Relaxed point defects in HfTi2O6 (Pbcn)

Each is one defect in a periodic cell, named by the atoms that it adds and removes. Nearby atoms may have rearranged, and its site needn't be the most stable one. Unless it was free, the lattice is the bulk crystal's, which may come from another functional.

O in place of one Ti atom (Hf16O97Ti31, charge -2), loosely relaxed in r2SCAN:
144
Lattice="0 -10.6573 0 0 -5.3287 9.9613 -14.2119 0 0" pbc="T T T"
O -8.296 -10.303 0.085
O -8.309 -4.964 0.117
O -13.01 -2.304 0.13
O -13.043 -7.66 0.157
O -5.975 -8.483 0.309
O -1.099 -5.843 0.298
O -5.979 -3.167 0.297
O -1.108 -0.518 0.295
O -10.859 -8.671 0.733
O -10.512 -5.986 0.704
O -10.819 -3.332 0.737
O -10.487 -0.664 0.748
Ti -4.715 -9.685 0.945
Ti -2.386 -7.021 0.936
Ti -4.716 -4.364 0.941
Ti -2.39 -1.711 0.917
Hf -0.045 -9.503 1.192
Hf -7.127 -6.781 1.243
Hf -14.193 -4.155 1.229
Hf -7.119 -1.489 1.191
Ti -9.491 -9.694 1.598
Ti -11.755 -7.04 1.576
Ti -9.49 -4.369 1.558
Ti -11.825 -1.695 1.557
O -3.688 -11.333 1.76
O -3.411 -8.645 1.77
O -3.701 -5.992 1.778
O -3.408 -3.335 1.786
O -13.125 -11.164 2.128
O -8.183 -8.445 2.12
O -8.241 -3.134 2.139
O -13.081 -5.855 2.178
O -1.253 -7.574 2.412
O -5.866 -4.9 2.417
O -1.242 -2.282 2.385
O -5.773 -10.182 2.468
O -8.183 -11.069 2.573
O -8.338 -5.721 2.593
O -12.983 -3.093 2.583
O -1.194 -10.217 2.774
O -13.155 -8.438 2.752
O -5.978 -7.496 2.815
O -1.129 -4.866 2.81
O -5.956 -2.183 2.792
O -10.755 -7.273 3.108
O -10.19 -9.993 3.222
O -10.485 -4.626 3.22
O -10.838 -1.976 3.217
Ti -4.702 -11.638 3.421
Ti -2.405 -8.971 3.409
Ti -4.727 -6.288 3.431
Ti -2.384 -3.647 3.434
Hf -0.04 -11.907 3.7
O -12.368 -9.308 3.672
Hf -7.131 -9.216 3.712
Hf -7.132 -3.863 3.742
Hf -14.203 -6.557 3.777
Ti -9.504 -11.551 3.987
Ti -9.536 -6.34 4.036
Ti -11.817 -3.625 4.045
O -3.357 -12.64 4.261
O -3.683 -9.994 4.282
O -3.425 -7.315 4.27
O -3.712 -4.647 4.272
O -13.252 -10.091 4.481
O -8.23 -12.878 4.617
O -8.255 -7.562 4.641
O -13.083 -4.849 4.658
O -5.813 -11.112 4.928
O -1.302 -8.399 4.891
O -5.861 -5.749 4.919
O -1.199 -3.054 4.883
O -12.951 -12.863 5.041
O -8.254 -10.318 5.119
O -8.32 -4.95 5.085
O -1.081 -11.111 5.311
O -5.976 -8.486 5.293
O -13.185 -7.545 5.262
O -1.173 -5.771 5.317
O -5.976 -3.143 5.303
O -10.476 -11.314 5.702
O -10.522 -5.969 5.678
O -10.838 -3.321 5.723
Ti -2.359 -12.317 5.918
Ti -4.711 -9.687 5.916
O -10.793 -8.593 5.93
Ti -2.415 -7.015 5.912
Ti -4.721 -4.353 5.93
Hf -7.149 -12.107 6.174
Hf -14.194 -9.305 6.221
Hf -7.137 -6.802 6.208
Hf -14.206 -4.132 6.26
Ti -11.831 -7.086 6.437
Ti -11.808 -12.313 6.507
Ti -9.524 -9.672 6.499
Ti -9.507 -4.37 6.515
O -3.388 -13.98 6.738
O -3.675 -11.316 6.766
O -3.404 -8.65 6.761
O -3.72 -5.987 6.76
O -8.264 -13.78 7.13
O -13.048 -11.039 7.068
O -8.214 -8.456 7.125
O -13.051 -5.718 7.164
O -1.231 -12.901 7.398
O -5.826 -10.218 7.414
O -1.226 -7.595 7.368
O -5.863 -4.896 7.417
O -13.01 -13.64 7.588
O -8.294 -11.043 7.605
O -13.018 -8.328 7.649
O -8.344 -5.729 7.553
O -5.99 -12.832 7.777
O -1.101 -10.17 7.785
O -5.982 -7.505 7.791
O -1.138 -4.861 7.806
O -10.846 -12.623 8.205
O -10.459 -9.971 8.23
O -10.479 -4.624 8.207
O -10.871 -7.272 8.266
Ti -2.413 -14.293 8.405
Ti -4.728 -11.641 8.401
Ti -2.389 -8.992 8.408
Ti -4.718 -6.306 8.412
Hf -7.138 -14.53 8.71
Hf -14.145 -11.851 8.672
Hf -7.133 -9.225 8.682
Hf -14.139 -6.551 8.658
Ti -11.826 -14.286 9.033
Ti -9.488 -11.624 9.007
Ti -11.786 -8.943 9.03
Ti -9.513 -6.293 9.02
O -3.703 -15.326 9.239
O -3.401 -12.66 9.239
O -3.391 -7.336 9.231
O -3.694 -10.004 9.257
O -13.059 -15.549 9.63
O -8.257 -12.876 9.627
O -13.042 -10.223 9.62
O -8.268 -7.567 9.608
O -1.295 -13.79 9.903
O -5.844 -11.104 9.896
O -1.271 -8.472 9.901
O -5.831 -5.771 9.911

O in place of one Ti atom (Hf16O97Ti31, charge -4), loosely relaxed in r2SCAN:
144
Lattice="0 -10.6573 0 0 -5.3287 9.9613 -14.2119 0 0" pbc="T T T"
O -8.287 -10.288 0.072
O -8.279 -4.96 0.137
O -12.998 -2.236 0.097
O -5.991 -8.493 0.284
O -1.113 -5.823 0.32
O -5.994 -3.17 0.305
O -1.119 -0.507 0.283
O -10.843 -8.646 0.661
O -10.476 -5.977 0.684
O -10.844 -3.312 0.732
O -10.49 -0.646 0.705
Ti -4.721 -9.684 0.938
Ti -2.399 -7.015 0.946
Ti -4.726 -4.356 0.941
Ti -2.395 -1.679 0.913
Hf -7.16 -6.763 1.208
Hf -14.207 -4.119 1.227
Hf -7.17 -1.455 1.188
Hf -14.182 -9.461 1.271
Ti -9.519 -4.385 1.514
Ti -11.823 -1.648 1.541
Ti -9.524 -9.662 1.564
Ti -11.851 -7.136 1.609
O -3.684 -11.319 1.794
O -3.419 -8.651 1.779
O -3.694 -5.983 1.799
O -3.42 -3.327 1.785
O -8.217 -8.406 2.101
O -13.029 -5.741 2.114
O -8.268 -3.103 2.074
O -13.104 -11.131 2.153
O -1.274 -2.266 2.395
O -5.78 -10.151 2.484
O -13.113 -8.254 2.493
O -1.335 -7.526 2.486
O -5.827 -4.843 2.465
O -8.236 -11.015 2.567
O -8.302 -5.67 2.595
O -13.013 -3.034 2.581
O -1.142 -10.182 2.813
O -5.994 -7.458 2.787
O -1.114 -4.851 2.803
O -5.994 -2.135 2.777
O -10.314 -9.967 3.149
O -10.713 -7.238 3.086
O -10.466 -4.618 3.207
O -10.831 -1.991 3.186
Ti -4.73 -11.623 3.445
Ti -2.415 -8.966 3.44
Ti -4.725 -6.284 3.442
Ti -2.408 -3.667 3.416
Hf -0.047 -11.943 3.72
Hf -7.141 -9.166 3.674
Hf -14.113 -6.594 3.664
Hf -7.188 -3.817 3.681
Ti -9.603 -11.47 4.006
Ti -9.522 -6.311 4.017
Ti -11.815 -3.63 3.994
O -3.419 -12.677 4.263
O -3.702 -10.002 4.281
O -3.433 -7.331 4.282
O -3.701 -4.668 4.289
O -8.238 -12.848 4.514
O -13.18 -10.342 4.635
O -8.234 -7.526 4.621
O -13.024 -4.926 4.593
O -1.266 -3.111 4.901
O -5.815 -11.144 4.992
O -11.859 -10.806 5.027
O -1.325 -8.486 4.958
O -5.814 -5.795 4.97
O -13.075 -13.034 5.075
O -8.24 -10.242 5.068
O -8.307 -4.924 5.076
O -13.135 -7.631 5.166
O -1.181 -11.168 5.275
O -5.98 -8.494 5.282
O -1.103 -5.844 5.263
O -6.017 -3.168 5.279
O -10.512 -5.952 5.665
O -10.853 -3.301 5.659
Ti -2.412 -12.358 5.923
O -10.027 -11.521 5.915
Ti -4.721 -9.68 5.932
O -10.71 -8.569 5.922
Ti -2.384 -7.006 5.916
Ti -4.745 -4.336 5.928
Hf -7.273 -12.102 6.132
Hf -14.163 -9.392 6.2
Hf -7.139 -6.782 6.2
Hf -14.131 -4.151 6.158
Ti -11.806 -12.225 6.38
Ti -11.835 -7.123 6.373
Ti -9.465 -9.67 6.517
Ti -9.538 -4.354 6.475
O -3.416 -13.987 6.773
O -3.692 -11.316 6.772
O -3.409 -8.639 6.767
O -3.694 -5.976 6.769
O -8.294 -13.741 7.09
O -13.102 -11.064 7.135
O -8.19 -8.415 7.112
O -13.033 -5.734 7.118
O -1.297 -12.842 7.445
O -1.267 -7.506 7.43
O -12.998 -13.648 7.501
O -5.738 -10.113 7.498
O -8.327 -5.681 7.538
O -5.837 -4.837 7.454
O -13.01 -8.334 7.593
O -6.029 -12.769 7.739
O -8.195 -10.942 7.666
O -1.117 -10.117 7.767
O -5.984 -7.452 7.786
O -1.093 -4.797 7.764
O -10.84 -12.591 8.149
O -10.46 -9.949 8.222
O -10.869 -7.259 8.238
O -10.472 -4.604 8.164
Ti -2.37 -14.277 8.422
Ti -4.737 -11.634 8.394
Ti -2.403 -8.954 8.41
Ti -4.708 -6.276 8.413
Hf -14.139 -6.487 8.647
Hf -7.177 -14.484 8.675
Hf -14.184 -11.826 8.669
Hf -7.145 -9.207 8.681
Ti -11.848 -14.215 8.949
Ti -9.542 -11.603 9.011
Ti -11.803 -8.92 9.019
Ti -9.524 -6.269 8.978
O -3.679 -15.318 9.256
O -3.413 -12.658 9.261
O -3.671 -9.999 9.276
O -3.417 -7.329 9.251
O -13.064 -15.478 9.621
O -8.265 -12.865 9.594
O -13.08 -10.14 9.6
O -8.277 -7.541 9.575
O -1.26 -13.774 9.944
O -12.951 -12.857 9.943
O -5.815 -11.126 9.934
O -1.285 -8.454 9.915
O -5.799 -5.8 9.954

O in place of one Ti atom (Hf16O97Ti31, charge -6), loosely relaxed in r2SCAN:
144
Lattice="0 -10.6573 0 0 -5.3287 9.9613 -14.2119 0 0" pbc="T T T"
O -1.319 -8.5 0.049
O -1.332 -3.174 0.03
O -5.791 -0.478 0.009
O -8.269 -10.296 0.061
O -8.273 -4.966 0.14
O -13.039 -2.286 0.068
O -5.988 -8.495 0.294
O -1.084 -5.863 0.298
O -5.991 -3.176 0.306
O -1.104 -0.538 0.284
O -10.866 -8.656 0.671
O -10.463 -5.99 0.683
O -10.875 -3.339 0.688
O -10.473 -0.652 0.676
Ti -2.4 -1.68 0.935
Ti -4.707 -9.683 0.951
Ti -2.385 -7.006 0.957
Ti -4.717 -4.354 0.954
Hf -14.129 -9.444 1.228
Hf -7.164 -6.757 1.198
Hf -14.138 -4.126 1.182
Hf -7.189 -1.447 1.189
Ti -9.521 -9.687 1.548
Ti -9.548 -4.387 1.523
Ti -11.806 -1.676 1.48
Ti -11.836 -7.143 1.584
O -3.688 -11.308 1.81
O -3.434 -8.64 1.808
O -3.694 -5.972 1.814
O -3.438 -3.312 1.809
O -8.268 -3.096 2.048
O -13.071 -11.085 2.095
O -8.234 -8.397 2.077
O -13.002 -5.715 2.06
O -5.777 -10.136 2.508
O -13.139 -8.209 2.493
O -5.826 -4.829 2.491
O -1.354 -2.157 2.502
O -8.242 -10.999 2.557
O -1.382 -7.446 2.553
O -8.298 -5.668 2.586
O -13.068 -2.972 2.56
O -1.095 -10.111 2.804
O -6.013 -7.443 2.796
O -1.089 -4.782 2.777
O -6.013 -2.118 2.786
O -10.324 -9.94 3.131
O -10.743 -7.23 3.092
O -10.807 -2.025 3.069
O -10.435 -4.606 3.219
Ti -2.396 -3.643 3.441
Ti -4.737 -11.616 3.469
Ti -2.405 -8.948 3.454
Ti -4.724 -6.281 3.453
Hf -14.172 -11.89 3.643
Hf -7.179 -9.174 3.648
Hf -14.071 -6.541 3.636
Hf -7.221 -3.802 3.664
Ti -9.533 -6.296 3.996
Ti -11.775 -3.507 4.012
Ti -9.688 -11.447 4.051
O -3.446 -12.674 4.296
O -3.701 -10.002 4.291
O -3.447 -7.334 4.307
O -3.707 -4.663 4.293
O -8.29 -12.867 4.509
O -13.021 -4.931 4.546
O -13.098 -10.291 4.577
O -8.264 -7.55 4.601
O -11.815 -10.908 4.942
O -5.807 -11.175 5.033
O -1.377 -8.544 5.03
O -5.777 -5.835 5.018
O -1.358 -3.202 5.009
O -13.144 -13.063 5.065
O -8.244 -10.263 5.055
O -13.162 -7.635 5.143
O -8.279 -4.96 5.066
O -1.09 -5.882 5.249
O -1.125 -11.216 5.252
O -6.008 -8.527 5.271
O -6.046 -3.191 5.275
O -10.484 -5.999 5.671
O -10.896 -3.387 5.747
Ti -2.393 -12.358 5.93
Ti -4.723 -9.682 5.944
O -10.773 -8.632 5.938
Ti -2.383 -7.011 5.933
Ti -4.74 -4.327 5.933
O -9.995 -11.565 5.994
Hf -7.317 -12.125 6.122
Hf -14.09 -4.174 6.105
Hf -14.125 -9.421 6.161
Hf -7.158 -6.812 6.169
Ti -11.777 -12.293 6.341
Ti -11.84 -7.144 6.341
Ti -9.463 -9.699 6.502
Ti -9.515 -4.395 6.484
O -3.44 -13.968 6.803
O -3.68 -11.301 6.78
O -3.426 -8.626 6.793
O -3.678 -5.959 6.785
O -8.287 -13.746 7.105
O -13.078 -11.043 7.078
O -8.201 -8.417 7.105
O -13.015 -5.732 7.093
O -13.031 -13.636 7.502
O -1.35 -12.773 7.517
O -5.703 -10.071 7.539
O -1.316 -7.448 7.496
O -8.288 -5.688 7.535
O -5.795 -4.793 7.493
O -13.045 -8.314 7.568
O -6.033 -12.742 7.734
O -8.159 -10.928 7.672
O -1.095 -10.077 7.753
O -5.991 -7.425 7.772
O -1.075 -4.755 7.754
O -10.859 -12.604 8.192
O -10.43 -9.961 8.233
O -10.884 -7.262 8.223
O -10.443 -4.614 8.209
Ti -2.366 -14.268 8.431
Ti -4.729 -11.627 8.398
Ti -2.398 -8.947 8.426
Ti -4.709 -6.27 8.418
Hf -14.128 -11.807 8.62
Hf -14.12 -6.466 8.628
Hf -7.165 -14.478 8.681
Hf -7.156 -9.199 8.686
Ti -11.836 -14.212 8.915
Ti -11.795 -8.916 8.95
Ti -9.532 -11.602 8.999
Ti -9.517 -6.265 8.951
O -3.668 -15.321 9.281
O -3.434 -12.656 9.288
O -3.654 -10 9.298
O -3.431 -7.328 9.273
O -13.059 -10.169 9.548
O -13.051 -15.504 9.584
O -8.257 -12.866 9.59
O -8.271 -7.546 9.566
O -13.002 -12.913 9.957
O -5.802 -11.133 9.952

O in place of one Ti atom (Hf16O97Ti31, charge +1, atomic moments summing to 0.8 μB), loosely relaxed in r2SCAN:
144
Lattice="0 -10.6573 0 0 -5.3287 9.9613 -14.2119 0 0" pbc="T T T"
O -8.359 -10.175 0.05
O -13.012 -7.648 0.083
O -8.314 -4.909 0.094
O -13 -2.318 0.151
O -5.97 -8.445 0.348
O -1.138 -5.796 0.318
O -1.131 -0.481 0.311
O -5.971 -3.106 0.351
O -10.499 -5.974 0.694
O -10.804 -3.32 0.746
O -10.512 -0.628 0.726
O -10.873 -8.672 0.75
Ti -2.397 -7.022 0.944
Ti -4.722 -4.348 0.943
Ti -2.42 -1.681 0.918
Ti -4.734 -9.687 0.955
Hf -14.197 -9.504 1.164
Hf -7.095 -6.757 1.235
Hf -14.199 -4.102 1.232
Hf -7.089 -1.456 1.307
Ti -9.435 -9.647 1.435
Ti -11.776 -1.706 1.546
Ti -11.775 -7.012 1.576
Ti -9.459 -4.351 1.565
O -3.735 -11.327 1.777
O -3.406 -8.665 1.771
O -3.711 -5.992 1.769
O -3.391 -3.325 1.764
O -13.079 -11.11 2.115
O -13.06 -5.759 2.149
O -8.251 -8.455 2.174
O -8.214 -3.123 2.199
O -5.962 -10.308 2.379
O -1.284 -7.536 2.439
O -5.872 -4.935 2.387
O -1.239 -2.273 2.356
O -8.546 -11.036 2.559
O -13.185 -8.247 2.593
O -8.329 -5.725 2.577
O -13.001 -3.032 2.609
O -1.121 -10.198 2.785
O -5.97 -7.53 2.814
O -1.119 -4.844 2.813
O -5.96 -2.214 2.854
O -10.75 -7.277 3.103
O -10.485 -4.641 3.21
O -10.799 -2.001 3.195
O -11.016 -10.05 3.333
Ti -2.371 -8.98 3.418
Ti -4.71 -6.312 3.424
Ti -2.397 -3.638 3.418
Ti -4.704 -11.633 3.459
Hf -14.209 -11.94 3.636
Hf -14.186 -6.495 3.717
Hf -7.1 -9.167 3.757
Hf -7.062 -3.911 3.764
O -11.953 -9.375 3.929
Ti -9.525 -6.317 4.021
Ti -11.809 -3.631 4.047
Ti -9.464 -11.727 4.131
O -3.359 -12.631 4.265
O -3.721 -9.99 4.254
O -3.408 -7.334 4.264
O -3.705 -4.656 4.252
O -12.877 -10.188 4.595
O -13.094 -4.833 4.642
O -8.193 -12.86 4.695
O -8.226 -7.509 4.655
O -5.898 -11.039 4.891
O -1.271 -8.443 4.905
O -5.875 -5.71 4.869
O -1.207 -3.038 4.858
O -12.945 -12.875 5.037
O -8.419 -10.205 4.981
O -8.321 -4.913 5.084
O -0.994 -11.11 5.272
O -5.962 -8.44 5.317
O -13.16 -7.478 5.318
O -1.179 -5.776 5.283
O -5.937 -3.124 5.329
O -10.484 -11.329 5.725
O -10.498 -5.966 5.691
O -10.78 -3.307 5.68
Ti -2.307 -12.294 5.911
Ti -4.707 -9.673 5.915
O -10.764 -8.606 5.893
Ti -2.404 -7.018 5.894
Ti -4.674 -4.352 5.922
Hf -7.106 -6.768 6.224
Hf -0.044 -4.119 6.212
Hf -7.027 -12.119 6.294
Hf 0 -9.353 6.286
Ti -11.836 -12.348 6.523
Ti -9.484 -9.688 6.525
Ti -11.67 -7.132 6.51
Ti -9.474 -4.34 6.526
O -3.353 -13.978 6.73
O -3.671 -11.316 6.743
O -3.413 -8.646 6.765
O -3.708 -5.994 6.758
O -13.078 -11.101 7.116
O -13.126 -5.866 7.054
O -8.209 -13.779 7.156
O -8.205 -8.46 7.15
O -1.204 -7.629 7.333
O -1.193 -12.932 7.37
O -5.865 -10.278 7.368
O -5.867 -4.934 7.365
O -12.949 -13.773 7.506
O -8.31 -11.068 7.557
O -8.342 -5.736 7.563
O -12.988 -8.392 7.668
O -5.92 -12.876 7.83
O -1.14 -10.186 7.783
O -5.964 -7.529 7.809
O -1.14 -4.887 7.795
O -10.832 -12.652 8.202
O -10.472 -9.989 8.221
O -10.499 -4.652 8.179
O -10.843 -7.302 8.269
Ti -2.394 -14.322 8.401
Ti -4.66 -11.61 8.416
Ti -2.405 -8.965 8.401
Ti -4.73 -6.294 8.412
Hf -7.049 -14.512 8.702
Hf -14.205 -11.858 8.73
Hf -7.09 -9.192 8.712
Hf -14.203 -6.627 8.723
Ti -11.821 -14.292 8.997
Ti -9.498 -11.621 9.013
Ti -9.496 -6.299 9.018
Ti -11.798 -9.003 9.061
O -3.376 -12.653 9.23
O -3.708 -9.987 9.243
O -3.392 -7.324 9.232
O -3.73 -15.311 9.255
O -13.071 -15.59 9.532
O -8.239 -12.841 9.645
O -13.069 -10.231 9.635
O -8.236 -7.486 9.67
O -1.224 -8.387 9.834
O -1.255 -13.751 9.879
O -5.855 -11.048 9.862
O -5.912 -5.714 9.861

O in place of one Ti atom (Hf16O97Ti31, charge -1, atomic moments summing to 0.9 μB), loosely relaxed in r2SCAN:
144
Lattice="0 -10.6573 0 0 -5.3287 9.9613 -14.2119 0 0" pbc="T T T"
O -8.303 -10.293 0.098
O -8.311 -4.958 0.115
O -13.007 -2.304 0.127
O -13.043 -7.671 0.175
O -5.98 -8.485 0.313
O -1.098 -5.846 0.301
O -5.983 -3.161 0.31
O -1.107 -0.518 0.307
O -10.842 -8.659 0.715
O -10.508 -5.972 0.694
O -10.815 -3.331 0.73
O -10.491 -0.669 0.728
Ti -4.718 -9.682 0.947
Ti -2.375 -7.032 0.946
Ti -4.725 -4.366 0.945
Ti -2.406 -1.719 0.912
Hf -0.061 -9.536 1.175
Hf -7.131 -6.784 1.242
Hf -14.202 -4.161 1.23
Hf -7.133 -1.473 1.21
Ti -11.813 -1.702 1.549
Ti -9.513 -9.68 1.561
Ti -11.739 -7.017 1.564
Ti -9.485 -4.36 1.559
O -3.689 -11.333 1.766
O -3.392 -8.655 1.778
O -3.689 -5.999 1.784
O -3.411 -3.332 1.787
O -13.105 -11.168 2.142
O -8.21 -8.444 2.126
O -8.243 -3.119 2.147
O -13.085 -5.883 2.203
O -1.183 -7.627 2.394
O -5.861 -4.899 2.425
O -1.237 -2.31 2.366
O -5.792 -10.197 2.46
O -8.224 -11.035 2.603
O -8.332 -5.712 2.591
O -12.987 -3.102 2.583
O -13.029 -8.55 2.743
O -1.172 -10.246 2.788
O -5.981 -7.5 2.812
O -1.143 -4.879 2.811
O -5.969 -2.177 2.803
O -10.748 -7.284 3.103
O -10.319 -10.034 3.171
O -10.494 -4.638 3.213
O -10.826 -2.004 3.207
Ti -4.703 -11.639 3.428
Ti -2.396 -8.99 3.417
Ti -4.726 -6.296 3.43
Ti -2.398 -3.648 3.438
Hf -0.046 -11.944 3.669
Hf -7.141 -9.211 3.709
Hf -7.135 -3.869 3.745
O -12.311 -9.224 3.777
Hf -0.031 -6.523 3.803
Ti -9.512 -11.588 4.006
Ti -9.536 -6.337 4.031
Ti -11.821 -3.63 4.049
O -3.349 -12.637 4.261
O -3.681 -10.001 4.283
O -3.405 -7.322 4.261
O -3.717 -4.651 4.273
O -13.113 -10.079 4.465
O -8.241 -12.874 4.624
O -8.255 -7.556 4.641
O -13.104 -4.836 4.665
O -5.821 -11.109 4.931
O -1.279 -8.395 4.881
O -5.857 -5.751 4.92
O -1.187 -3.037 4.868
O -12.937 -12.835 5.024
O -8.283 -10.3 5.099
O -8.323 -4.946 5.087
O -1.038 -11.1 5.295
O -5.978 -8.485 5.293
O -13.188 -7.539 5.253
O -1.194 -5.753 5.33
O -5.982 -3.143 5.305
O -10.483 -11.304 5.69
O -10.525 -5.964 5.673
O -10.84 -3.317 5.722
Ti -2.339 -12.294 5.917
Ti -4.721 -9.686 5.919
O -10.808 -8.592 5.891
Ti -2.434 -7.019 5.919
Ti -4.722 -4.346 5.933
Hf -7.148 -12.104 6.192
Hf -7.138 -6.796 6.208
Hf -0.007 -9.307 6.261
Hf -0.01 -4.127 6.272
Ti -11.826 -7.074 6.44
Ti -11.812 -12.301 6.503
Ti -9.529 -9.646 6.488
Ti -9.506 -4.361 6.515
O -3.38 -13.973 6.73
O -3.667 -11.312 6.769
O -3.402 -8.649 6.758
O -3.721 -5.985 6.764
O -8.264 -13.771 7.13
O -13.052 -11.028 7.065
O -8.22 -8.443 7.125
O -13.059 -5.719 7.16
O -1.209 -7.617 7.347
O -1.224 -12.905 7.39
O -5.829 -10.22 7.416
O -5.858 -4.888 7.424
O -13.017 -13.63 7.591
O -8.297 -11.034 7.594
O -8.342 -5.72 7.556
O -13.021 -8.324 7.654
O -5.988 -12.83 7.782
O -1.107 -10.177 7.79
O -5.983 -7.503 7.792
O -1.147 -4.871 7.814
O -10.853 -12.615 8.202
O -10.465 -9.965 8.215
O -10.484 -4.624 8.204
O -10.866 -7.279 8.251
Ti -2.422 -14.294 8.401
Ti -4.719 -11.641 8.408
Ti -2.401 -8.996 8.412
Ti -4.731 -6.3 8.418
Hf -7.146 -14.522 8.708
Hf -14.139 -11.856 8.683
Hf -7.138 -9.213 8.687
Hf -14.138 -6.556 8.661
Ti -11.836 -14.287 9.022
Ti -9.486 -11.619 8.991
Ti -11.789 -8.952 9.032
Ti -9.513 -6.297 9.013
O -3.709 -15.325 9.246
O -3.394 -12.659 9.25
O -3.386 -7.336 9.225
O -3.7 -10.003 9.258
O -13.059 -15.556 9.623
O -8.261 -12.871 9.625
O -13.041 -10.232 9.63
O -8.263 -7.555 9.614
O -1.288 -13.791 9.887
O -5.842 -11.104 9.901
O -1.268 -8.47 9.89
O -5.836 -5.773 9.919

O in place of one Ti atom (Hf16O97Ti31, charge -3, atomic moments summing to 0.9 μB), loosely relaxed in r2SCAN:
144
Lattice="0 -10.6573 0 0 -5.3287 9.9613 -14.2119 0 0" pbc="T T T"
O -8.297 -10.294 0.086
O -8.275 -4.966 0.121
O -12.995 -2.245 0.133
O -5.993 -8.498 0.302
O -1.083 -5.834 0.322
O -5.997 -3.175 0.3
O -1.109 -0.513 0.278
O -10.838 -8.652 0.675
O -10.471 -5.977 0.685
O -10.483 -0.653 0.72
O -10.836 -3.309 0.758
Ti -4.709 -9.683 0.941
Ti -2.387 -7.006 0.949
Ti -2.38 -1.677 0.911
Ti -4.726 -4.354 0.955
Hf -7.15 -6.788 1.206
Hf -14.18 -4.104 1.223
Hf -7.15 -1.472 1.183
Hf -14.171 -9.44 1.258
Ti -9.496 -4.392 1.521
Ti -9.534 -9.671 1.601
Ti -11.833 -7.114 1.604
Ti -11.806 -1.643 1.562
O -3.68 -11.315 1.779
O -3.419 -8.641 1.778
O -3.694 -5.976 1.795
O -3.414 -3.321 1.783
O -13.105 -11.086 2.109
O -8.218 -8.425 2.12
O -13.002 -5.711 2.111
O -8.258 -3.109 2.108
O -1.255 -2.253 2.407
O -5.768 -10.156 2.483
O -13.129 -8.206 2.5
O -1.349 -7.507 2.499
O -5.825 -4.844 2.468
O -8.214 -11.022 2.575
O -8.3 -5.687 2.587
O -13.011 -2.995 2.612
O -1.155 -10.182 2.785
O -5.994 -7.466 2.798
O -1.096 -4.831 2.793
O -5.983 -2.143 2.782
O -10.72 -7.256 3.1
O -10.338 -10.01 3.18
O -10.46 -4.629 3.208
O -10.826 -1.985 3.224
Ti -4.708 -11.629 3.433
Ti -2.414 -8.962 3.43
Ti -4.73 -6.284 3.437
Ti -2.399 -3.669 3.427
Hf -0.023 -11.906 3.652
Hf -7.123 -9.181 3.693
Hf -14.112 -6.567 3.655
Hf -7.158 -3.827 3.715
Ti -9.51 -11.512 3.99
Ti -9.511 -6.325 4.016
Ti -11.798 -3.64 4.006
O -3.386 -12.66 4.259
O -3.686 -10.006 4.29
O -3.443 -7.335 4.285
O -3.695 -4.672 4.291
O -13.241 -9.998 4.543
O -8.217 -12.853 4.581
O -12.351 -10.98 4.594
O -8.234 -7.544 4.63
O -13.022 -4.924 4.591
O -1.293 -3.142 4.93
O -5.807 -11.127 4.96
O -1.346 -8.493 4.959
O -5.823 -5.782 4.958
O -13.101 -13.078 5.121
O -8.253 -10.271 5.084
O -8.303 -4.93 5.078
O -13.167 -7.58 5.201
O -1.075 -11.184 5.284
O -5.974 -8.494 5.292
O -1.111 -5.84 5.261
O -5.981 -3.157 5.293
O -10.493 -5.982 5.67
O -10.849 -3.318 5.671
O -10.282 -11.405 5.796
Ti -2.367 -12.348 5.921
Ti -4.702 -9.685 5.929
O -10.812 -8.647 5.898
Ti -2.392 -6.997 5.887
Ti -4.717 -4.343 5.936
Hf -7.179 -12.1 6.176
Hf -7.13 -6.793 6.205
Hf -14.136 -4.155 6.167
Hf -0.037 -9.278 6.321
Ti -11.858 -12.27 6.423
Ti -11.826 -7.11 6.379
Ti -9.508 -9.678 6.503
Ti -9.513 -4.347 6.484
O -3.402 -13.978 6.776
O -3.675 -11.316 6.77
O -3.413 -8.636 6.783
O -3.688 -5.978 6.772
O -8.268 -13.754 7.102
O -13.064 -11 7.068
O -8.217 -8.429 7.107
O -13.019 -5.715 7.12
O -1.213 -7.569 7.38
O -5.836 -4.861 7.445
O -13.003 -13.621 7.532
O -1.278 -12.838 7.454
O -5.791 -10.181 7.451
O -8.321 -5.693 7.544
O -8.251 -10.987 7.626
O -13.012 -8.277 7.647
O -6.001 -12.805 7.771
O -1.133 -10.14 7.807
O -5.981 -7.479 7.789
O -1.097 -4.819 7.768
O -10.845 -12.589 8.123
O -10.447 -9.941 8.241
O -10.853 -7.261 8.239
O -10.464 -4.601 8.169
Ti -2.365 -14.281 8.422
Ti -4.715 -11.641 8.406
Ti -2.43 -8.949 8.435
Ti -4.714 -6.281 8.409
Hf -14.117 -6.487 8.649
Hf -7.164 -14.511 8.697
Hf -14.159 -11.809 8.665
Hf -7.146 -9.213 8.667
Ti -11.825 -14.226 8.969
Ti -9.536 -11.613 9.01
Ti -11.773 -8.904 9.04
Ti -9.507 -6.267 8.989
O -3.399 -7.327 9.241
O -3.679 -15.321 9.253
O -3.402 -12.66 9.263
O -3.688 -10.003 9.271
O -13.058 -15.477 9.605
O -8.267 -12.876 9.598
O -13.068 -10.139 9.578
O -8.276 -7.552 9.583
O -1.26 -13.775 9.948
O -5.814 -11.128 9.931
O -1.281 -8.458 9.916
O -5.812 -5.792 9.936
O -12.943 -12.857 9.952
